Relaxed structures: P63/mmc Ti2InN(0001) on P63/mmc Mg(10-10)

4 cells of Ti2InN(0001) on 2 of Mg(10-10), with [2-1-10] along [1-21-3]; the film is strained by +2.5% and −1.4% in the plane and −0.3% along its normal. The learned potential PET-MAD placed the film on the substrate, for up to three pairs of terminations. DFT then relaxed up to 6 Å on each side of the interface, with the rest of the substrate held and the rest of the film rigid, and the same atoms of each slab alone.

The interface (8 In, 20 Mg, 8 N and 16 Ti atoms), relaxed in r2SCAN+rVV10:
52
Lattice="3.1418 5.2365 0 -3.1418 5.2365 0 0 0 38.4" pbc="T T F"
Mg -0.004 3.925 6.581
Mg -0.004 9.161 6.581
Mg -1.575 6.543 7.345
Mg 1.567 6.543 7.345
Mg -1.574 3.926 9.271
Mg 1.568 3.927 9.271
Mg -0.002 1.31 10.123
Mg -0.002 6.546 10.123
Mg 0 3.927 11.977
Mg 0 9.164 11.977
Mg -1.571 6.546 12.884
Mg 1.571 6.546 12.884
Mg -1.573 3.993 14.899
Mg 1.569 3.992 14.898
Mg -0.001 1.375 15.439
Mg -0.001 6.611 15.439
Mg -0.003 3.353 17.787
Mg -0.003 8.59 17.787
Mg -1.573 5.942 17.918
Mg 1.568 5.942 17.918
Ti -0.003 1.507 20.316
Ti -1.574 4.118 20.306
Ti 1.568 4.118 20.306
Ti -0.003 6.744 20.317
N -0.003 4.989 21.395
N -1.574 7.607 21.402
N 1.568 7.607 21.402
N -0.003 10.226 21.395
Ti -0.004 3.241 22.499
Ti -1.574 5.856 22.498
Ti 1.567 5.856 22.498
Ti -0.004 8.478 22.499
In -0.004 1.47 24.882
In -1.575 4.088 24.882
In 1.567 4.088 24.882
In -0.004 6.707 24.882
Ti -0.002 3.218 27.233
Ti -1.573 5.836 27.233
Ti 1.569 5.836 27.233
Ti -0.002 8.454 27.233
N -0.002 4.97 28.325
N -1.573 7.588 28.325
N 1.569 7.588 28.325
N -0.002 10.206 28.325
Ti 0 1.482 29.424
Ti -1.571 4.1 29.424
Ti 1.571 4.1 29.424
Ti 0 6.718 29.424
In 0.011 3.223 31.879
In -1.56 5.841 31.879
In 1.582 5.841 31.879
In 0.011 8.459 31.879

The strained slab of P63/mmc Ti2InN(0001) alone (8 In, 8 N and 16 Ti atoms), relaxed in r2SCAN+rVV10:
32
Lattice="3.1418 5.2365 0 -3.1418 5.2365 0 0 0 25.6" pbc="T T F"
Ti -0.005 1.517 6.989
Ti -1.575 4.136 6.989
Ti 1.566 4.136 6.989
Ti -0.004 6.754 6.989
N -0.005 5.004 8.078
N -1.576 7.622 8.078
N 1.566 7.622 8.078
N -0.005 10.24 8.078
Ti -0.005 3.255 9.18
Ti -1.576 5.873 9.18
Ti 1.566 5.873 9.18
Ti -0.005 8.491 9.18
In -0.005 1.493 11.562
In -1.576 4.111 11.562
In 1.566 4.111 11.562
In -0.005 6.729 11.562
Ti -0.004 3.241 13.913
Ti -1.575 5.859 13.913
Ti 1.567 5.859 13.913
Ti -0.004 8.477 13.913
N -0.004 4.993 15.005
N -1.575 7.611 15.005
N 1.567 7.611 15.005
N -0.004 10.229 15.005
Ti -0.002 1.504 16.104
Ti -1.573 4.123 16.104
Ti 1.569 4.123 16.104
Ti -0.002 6.741 16.104
In 0.009 3.245 18.559
In -1.562 5.864 18.559
In 1.58 5.864 18.559
In 0.009 8.482 18.559
